Relaxed structures from a DFT study of atomic Si on the Al/Co-terminated CoAl(110) surface; 1.5 Si atoms/nm²

They can include metastable forms, forms that only their symmetry keeps from distorting, and reference structures, such as a clean host or a free molecule. Many lattices were held, and may come from another functional. Learned potentials proposed many of the starting structures, and made any amorphous part.

A slab (36 Al, 36 Co and 1 Si atoms), relaxed in rev-vdW-DF2 with the first 24 atoms held:
73
Lattice="8.509 0 0 -2.8363 8.0223 0 0 0 23.5" pbc="T T F"
Al 0 0 5.5
Co 6.145 0.669 5.5
Al 3.782 1.337 5.5
Co 1.418 2.006 5.5
Al -0.945 2.674 5.5
Co 5.2 3.343 5.5
Al 2.836 4.011 5.5
Co 0.473 4.68 5.5
Al -1.891 5.348 5.5
Co 4.255 6.017 5.5
Al 1.891 6.685 5.5
Co -0.473 7.354 5.5
Co 4.255 0 7.506
Al 1.891 0.669 7.506
Co -0.473 1.337 7.506
Al 5.673 2.006 7.506
Co 3.309 2.674 7.506
Al 0.945 3.343 7.506
Co -1.418 4.011 7.506
Al 4.727 4.68 7.506
Co 2.364 5.348 7.506
Al 0 6.017 7.506
Co -2.364 6.685 7.506
Al 3.782 7.354 7.506
Al 0 0 9.504
Co 6.144 0.669 9.515
Al 3.782 1.337 9.507
Co 1.419 2.005 9.515
Al -0.945 2.674 9.504
Co 5.2 3.342 9.515
Al 2.837 4.01 9.505
Co 0.473 4.68 9.509
Al -1.891 5.348 9.503
Co 4.254 6.017 9.509
Al 1.89 6.687 9.505
Co -0.473 7.355 9.515
Co 4.254 0.001 11.517
Al 1.892 0.67 11.527
Co -0.473 1.337 11.509
Al 5.671 2.005 11.528
Co 3.31 2.673 11.517
Al 0.946 3.346 11.522
Co 7.088 4.011 11.506
Al 4.725 4.682 11.521
Co 2.364 5.348 11.501
Al 0.002 6.014 11.521
Co -2.361 6.686 11.506
Al 3.781 7.351 11.522
Co 6.13 0.658 13.514
Al 3.782 1.337 13.542
Co 1.433 2.016 13.514
Al -0.94 2.68 13.517
Co 5.182 3.344 13.515
Al 2.83 4.026 13.526
Co 0.473 4.682 13.507
Al -1.891 5.349 13.518
Co 4.254 6.014 13.507
Al 1.897 6.67 13.526
Co -0.455 7.352 13.515
Al 5.667 8.017 13.517
Co -0.473 1.337 15.422
Co -1.41 4.031 15.433
Co 6.137 6.666 15.434
Co 4.255 0.005 15.529
Co 3.308 2.669 15.529
Co 2.363 5.348 15.461
Al 1.817 0.636 15.577
Al 5.746 2.039 15.577
Al 0.929 3.344 15.664
Al 4.734 4.684 15.669
Al -0.007 6.013 15.669
Al 3.798 7.352 15.664
Si 3.781 1.337 17.23

A slab (36 Al, 36 Co and 1 Si atoms), relaxed in rev-vdW-DF2 with the first 24 atoms held:
73
Lattice="8.509 0 0 -2.8363 8.0223 0 0 0 23.5" pbc="T T F"
Al 0 0 5.5
Co 6.145 0.669 5.5
Al 3.782 1.337 5.5
Co 1.418 2.006 5.5
Al -0.945 2.674 5.5
Co 5.2 3.343 5.5
Al 2.836 4.011 5.5
Co 0.473 4.68 5.5
Al -1.891 5.348 5.5
Co 4.255 6.017 5.5
Al 1.891 6.685 5.5
Co -0.473 7.354 5.5
Co 4.255 0 7.506
Al 1.891 0.669 7.506
Co -0.473 1.337 7.506
Al 5.673 2.006 7.506
Co 3.309 2.674 7.506
Al 0.945 3.343 7.506
Co -1.418 4.011 7.506
Al 4.727 4.68 7.506
Co 2.364 5.348 7.506
Al 0 6.017 7.506
Co -2.364 6.685 7.506
Al 3.782 7.354 7.506
Al -0.001 0.003 9.505
Co 6.146 0.669 9.514
Al 3.782 1.335 9.504
Co 1.419 2.005 9.516
Al -0.945 2.673 9.508
Co 5.201 3.341 9.513
Al 2.836 4.011 9.503
Co 0.472 4.679 9.515
Al -1.89 5.348 9.504
Co 4.254 6.018 9.51
Al 1.89 6.687 9.503
Co -0.474 7.355 9.512
Co 4.258 0.001 11.515
Al 1.89 0.664 11.526
Co -0.472 1.335 11.524
Al 5.675 2.005 11.524
Co 3.31 2.67 11.508
Al 0.94 3.34 11.523
Co 7.091 4.008 11.516
Al 4.728 4.683 11.512
Co 2.359 5.352 11.505
Al -0.002 6.022 11.52
Co 6.142 6.689 11.504
Al 3.783 7.354 11.52
Co 6.16 0.667 13.511
Al 3.773 1.337 13.531
Co 1.404 1.997 13.518
Co 5.207 3.366 13.515
Al 2.828 4.012 13.484
Co 0.457 4.682 13.517
Al -1.884 5.366 13.504
Co 4.262 6.007 13.51
Al 1.896 6.681 13.533
Co -0.473 7.35 13.517
Al 7.558 2.677 13.551
Al -2.83 8.004 13.552
Co 3.341 2.753 15.425
Co 2.445 5.327 15.433
Co 1.407 8.002 15.444
Co -0.473 1.338 15.521
Co 7.011 4.042 15.511
Si 4.712 4.687 15.515
Co 6.114 6.606 15.474
Al 5.604 1.969 15.562
Al 1.006 3.374 15.556
Al 1.902 0.667 15.66
Al 0.021 6.006 15.669
Al 3.775 7.355 15.669
Al -0.95 2.7 17.334

A slab (36 Al, 36 Co and 1 Si atoms), relaxed in rev-vdW-DF2 with the first 24 atoms held:
73
Lattice="8.509 0 0 -2.8363 8.0223 0 0 0 23.5" pbc="T T F"
Al 0 0 5.5
Co 6.145 0.669 5.5
Al 3.782 1.337 5.5
Co 1.418 2.006 5.5
Al -0.945 2.674 5.5
Co 5.2 3.343 5.5
Al 2.836 4.011 5.5
Co 0.473 4.68 5.5
Al -1.891 5.348 5.5
Co 4.255 6.017 5.5
Al 1.891 6.685 5.5
Co -0.473 7.354 5.5
Co 4.255 0 7.506
Al 1.891 0.669 7.506
Co -0.473 1.337 7.506
Al 5.673 2.006 7.506
Co 3.309 2.674 7.506
Al 0.945 3.343 7.506
Co -1.418 4.011 7.506
Al 4.727 4.68 7.506
Co 2.364 5.348 7.506
Al 0 6.017 7.506
Co -2.364 6.685 7.506
Al 3.782 7.354 7.506
Al 0 0 9.507
Co 6.144 0.669 9.514
Al 3.78 1.339 9.504
Co 1.416 2.005 9.516
Al -0.946 2.674 9.505
Co 5.2 3.342 9.51
Al 2.836 4.009 9.503
Co 0.473 4.679 9.512
Al -1.892 5.349 9.504
Co 4.255 6.016 9.514
Al 1.89 6.685 9.504
Co -0.474 7.354 9.516
Co 4.253 0.004 11.509
Al 1.888 0.669 11.525
Co 8.032 1.339 11.517
Al 5.669 2.011 11.519
Co 3.303 2.673 11.515
Al 0.942 3.344 11.526
Co 7.089 4.01 11.508
Al 4.728 4.673 11.52
Co 2.368 5.345 11.506
Al -0.005 6.011 11.52
Co 6.143 6.682 11.518
Al 3.782 7.355 11.518
Al 0.013 0.006 13.521
Co 6.163 0.664 13.518
Al 3.788 1.338 13.532
Co 1.403 2.006 13.518
Al 7.555 2.687 13.537
Co 5.196 3.343 13.507
Al 2.833 4.016 13.537
Co 0.469 4.677 13.515
Al 6.62 5.332 13.538
Co 4.263 6.029 13.518
Al 1.866 6.674 13.486
Co -0.487 7.345 13.516
Co 3.311 2.682 15.447
Co 2.376 5.409 15.439
Si 3.713 7.327 15.418
Co 1.475 7.982 15.427
Co 7.986 1.306 15.499
Co 7.081 4.005 15.473
Co 6.081 6.681 15.497
Al 1.948 0.678 15.58
Al 5.648 2.008 15.677
Al 0.949 3.349 15.663
Al 4.71 4.666 15.679
Al -0.012 6.017 15.666
Al 5.532 7.974 17.332

A slab (36 Al, 36 Co and 1 Si atoms), relaxed in rev-vdW-DF2 with the first 24 atoms held:
73
Lattice="8.509 0 0 -2.8363 8.0223 0 0 0 23.5" pbc="T T F"
Al 0 0 5.5
Co 6.145 0.669 5.5
Al 3.782 1.337 5.5
Co 1.418 2.006 5.5
Al -0.945 2.674 5.5
Co 5.2 3.343 5.5
Al 2.836 4.011 5.5
Co 0.473 4.68 5.5
Al -1.891 5.348 5.5
Co 4.255 6.017 5.5
Al 1.891 6.685 5.5
Co -0.473 7.354 5.5
Co 4.255 0 7.506
Al 1.891 0.669 7.506
Co -0.473 1.337 7.506
Al 5.673 2.006 7.506
Co 3.309 2.674 7.506
Al 0.945 3.343 7.506
Co -1.418 4.011 7.506
Al 4.727 4.68 7.506
Co 2.364 5.348 7.506
Al 0 6.017 7.506
Co -2.364 6.685 7.506
Al 3.782 7.354 7.506
Co 6.147 0.669 9.517
Al 3.782 1.336 9.505
Co 1.416 2.004 9.512
Al -0.947 2.678 9.506
Co 5.202 3.343 9.51
Al 2.833 4.01 9.502
Co 0.472 4.68 9.514
Al -1.891 5.348 9.504
Co 4.256 6.018 9.514
Al 1.894 6.687 9.505
Co -0.474 7.354 9.514
Al -2.835 8.018 9.508
Co 4.257 0.002 11.519
Al 1.892 0.668 11.52
Co 8.032 1.337 11.502
Al 5.669 2.013 11.521
Co 3.307 2.673 11.506
Al 0.945 3.342 11.519
Co -1.425 4.042 11.542
Al 4.71 4.67 11.5
Co 2.364 5.348 11.517
Al 0.018 6.024 11.504
Co -2.352 6.655 11.546
Al 3.783 7.35 11.524
Al 0.002 0.024 13.507
Co 6.13 0.671 13.504
Al 3.776 1.351 13.531
Co 1.42 2.008 13.5
Al 7.568 2.657 13.512
Co 5.218 3.383 13.495
Al 2.836 4.001 13.532
Co 0.444 4.696 13.496
Si 6.612 5.339 13.495
Co 4.286 5.988 13.496
Al 1.898 6.682 13.54
Co -0.48 7.323 13.494
Co 6.161 6.62 15.339
Co -0.463 1.354 15.425
Co 7.053 4.053 15.357
Co 4.257 0.012 15.501
Co 3.298 2.668 15.461
Co 2.364 5.34 15.502
Al 3.865 7.372 15.538
Al 1.871 0.646 15.645
Al 0.92 3.349 15.648
Al -0.046 5.999 15.577
Al 5.682 2.027 15.651
Al 4.708 4.667 15.707
Al 1.921 6.7 17.329

A slab (36 Al, 36 Co and 1 Si atoms), relaxed in rev-vdW-DF2 with the first 24 atoms held:
73
Lattice="8.509 0 0 -2.8363 8.0223 0 0 0 23.5" pbc="T T F"
Al 0 0 5.5
Co 6.145 0.669 5.5
Al 3.782 1.337 5.5
Co 1.418 2.006 5.5
Al -0.945 2.674 5.5
Co 5.2 3.343 5.5
Al 2.836 4.011 5.5
Co 0.473 4.68 5.5
Al -1.891 5.348 5.5
Co 4.255 6.017 5.5
Al 1.891 6.685 5.5
Co -0.473 7.354 5.5
Co 4.255 0 7.506
Al 1.891 0.669 7.506
Co -0.473 1.337 7.506
Al 5.673 2.006 7.506
Co 3.309 2.674 7.506
Al 0.945 3.343 7.506
Co -1.418 4.011 7.506
Al 4.727 4.68 7.506
Co 2.364 5.348 7.506
Al 0 6.017 7.506
Co -2.364 6.685 7.506
Al 3.782 7.354 7.506
Al 6.66 5.222 9.302
Al 8.47 0.105 9.502
Al 3.754 1.331 9.528
Al -0.962 2.728 9.494
Co 5.171 3.337 9.544
Al 2.839 4.032 9.533
Co 0.5 4.702 9.545
Al 1.907 6.705 9.53
Co 6.13 0.71 9.552
Co 1.402 2.043 9.553
Co 4.339 6.013 9.585
Co -0.532 7.296 9.584
Si -2.248 6.395 11.227
Co 7.941 1.601 11.493
Co -1.475 4.193 11.545
Co 4.246 0.05 11.575
Al 1.929 0.728 11.568
Al 5.641 2.068 11.624
Co 3.278 2.687 11.575
Al 0.93 3.409 11.623
Co 2.384 5.372 11.584
Al 3.705 7.384 11.57
Al 4.622 4.617 11.663
Al 0.143 6.055 11.66
Co 5.73 7.849 12.564
Co 6.22 0.684 13.642
Al 3.8 1.389 13.637
Co 1.365 1.969 13.633
Co 5.2 3.412 13.64
Al 2.797 4.045 13.635
Co 0.432 4.738 13.635
Al -0.954 2.712 13.695
Al -1.938 5.498 13.727
Co 4.218 6.125 13.738
Al 1.871 6.752 13.657
Co -0.51 7.472 13.742
Al -0.024 0.109 14.64
Co 3.27 2.721 15.543
Co 4.255 0.061 15.586
Co -1.44 4.079 15.615
Co 2.355 5.393 15.564
Al 5.566 2.076 15.799
Al 0.978 3.442 15.788
Al 4.655 4.678 15.822
Al 0.064 6.07 15.816
Co 7.89 1.709 16.008
Co -2.285 6.48 15.992
Al 1.989 0.753 16.065
Al 3.669 7.366 16.054

A slab (36 Al, 36 Co and 1 Si atoms), relaxed in rev-vdW-DF2 with the first 24 atoms held:
73
Lattice="8.509 0 0 -2.8363 8.0223 0 0 0 23.5" pbc="T T F"
Al 0 0 5.5
Co 6.145 0.669 5.5
Al 3.782 1.337 5.5
Co 1.418 2.006 5.5
Al -0.945 2.674 5.5
Co 5.2 3.343 5.5
Al 2.836 4.011 5.5
Co 0.473 4.68 5.5
Al -1.891 5.348 5.5
Co 4.255 6.017 5.5
Al 1.891 6.685 5.5
Co -0.473 7.354 5.5
Co 4.255 0 7.506
Al 1.891 0.669 7.506
Co -0.473 1.337 7.506
Al 5.673 2.006 7.506
Co 3.309 2.674 7.506
Al 0.945 3.343 7.506
Co -1.418 4.011 7.506
Al 4.727 4.68 7.506
Co 2.364 5.348 7.506
Al 0 6.017 7.506
Co -2.364 6.685 7.506
Al 3.782 7.354 7.506
Co 6.149 0.661 9.505
Al 3.78 1.344 9.508
Co 1.41 2.004 9.513
Al 7.56 2.679 9.508
Al 2.821 4.002 9.487
Co 0.48 4.68 9.512
Al -1.871 5.349 9.487
Co 4.26 6 9.538
Al 1.895 6.684 9.502
Co -0.47 7.355 9.517
Al 5.671 8.02 9.5
Co 5.19 3.371 9.562
Al 1.892 0.669 11.507
Co -0.468 1.331 11.509
Al 5.691 1.965 11.493
Co 3.365 2.732 11.538
Al 0.939 3.343 11.514
Co 7.012 4.018 11.547
Si 4.713 4.717 11.452
Co 2.407 5.332 11.508
Al 0.011 6.011 11.508
Co 6.118 6.641 11.494
Al 3.78 7.364 11.543
Co 1.429 8.018 11.507
Co 6.142 0.722 13.541
Al 3.74 1.27 13.504
Co 1.428 1.984 13.502
Al -0.851 2.651 13.532
Al 2.713 4.024 13.541
Co 0.452 4.7 13.507
Al -1.814 5.456 13.534
Co 4.299 5.883 13.454
Al 1.92 6.684 13.536
Co -0.458 7.358 13.485
Al 5.665 7.988 13.516
Al 5.193 3.388 13.758
Co 4.248 0.031 15.43
Co -0.418 1.322 15.447
Co 3.372 2.677 15.4
Co 7.075 4.044 15.43
Co 2.415 5.364 15.466
Co 6.126 6.681 15.466
Al 1.905 0.655 15.641
Co 5.633 1.964 15.586
Al 0.994 3.36 15.626
Al 0.028 6.039 15.669
Al 3.771 7.425 15.686
Al 4.731 4.713 15.996
Al 7.22 2.515 17.227

A slab (36 Al, 36 Co and 1 Si atoms), relaxed in rev-vdW-DF2 with the first 24 atoms held:
73
Lattice="8.509 0 0 -2.8363 8.0223 0 0 0 23.5" pbc="T T F"
Al 0 0 5.5
Co 6.145 0.669 5.5
Al 3.782 1.337 5.5
Co 1.418 2.006 5.5
Al -0.945 2.674 5.5
Co 5.2 3.343 5.5
Al 2.836 4.011 5.5
Co 0.473 4.68 5.5
Al -1.891 5.348 5.5
Co 4.255 6.017 5.5
Al 1.891 6.685 5.5
Co -0.473 7.354 5.5
Co 4.255 0 7.506
Al 1.891 0.669 7.506
Co -0.473 1.337 7.506
Al 5.673 2.006 7.506
Co 3.309 2.674 7.506
Al 0.945 3.343 7.506
Co -1.418 4.011 7.506
Al 4.727 4.68 7.506
Co 2.364 5.348 7.506
Al 0 6.017 7.506
Co -2.364 6.685 7.506
Al 3.782 7.354 7.506
Al 0.003 0.001 9.508
Co 6.147 0.667 9.511
Al 3.781 1.334 9.507
Co 1.418 2.005 9.518
Al -0.943 2.673 9.507
Co 5.201 3.34 9.504
Al 2.833 4.012 9.504
Co 0.472 4.68 9.516
Al -1.888 5.351 9.505
Co 4.253 6.021 9.504
Al 1.889 6.685 9.508
Co -0.471 7.354 9.518
Al 1.89 0.666 11.53
Co -0.47 1.333 11.525
Al 5.675 2.002 11.506
Co 3.31 2.674 11.509
Al 0.947 3.344 11.528
Co -1.419 4.012 11.509
Al 4.726 4.686 11.482
Co 2.361 5.352 11.516
Al 0.002 6.017 11.534
Co -2.361 6.69 11.518
Al 3.782 7.355 11.516
Co 1.421 8.018 11.524
Co 6.142 0.681 13.509
Al 3.767 1.323 13.522
Co 1.414 1.997 13.531
Al -0.922 2.675 13.523
Co 5.194 3.362 13.457
Al 2.83 4.005 13.524
Co 0.475 4.68 13.526
Al -1.878 5.349 13.528
Co 4.265 5.993 13.462
Co -0.467 7.36 13.534
Al -0.001 0.007 13.571
Al 1.888 6.694 13.572
Si 5.626 2.137 15.324
Co 3.339 2.66 15.443
Co 7.068 3.981 15.449
Co 2.361 5.29 15.458
Co -2.318 6.653 15.459
Al 3.832 7.203 15.503
Co 4.381 0.117 15.572
Co 7.869 1.34 15.57
Al 4.734 4.665 15.648
Al 1.881 0.669 15.664
Al 0.929 3.307 15.667
Al 0.039 6.032 15.666
Al 6.108 0.846 17.389
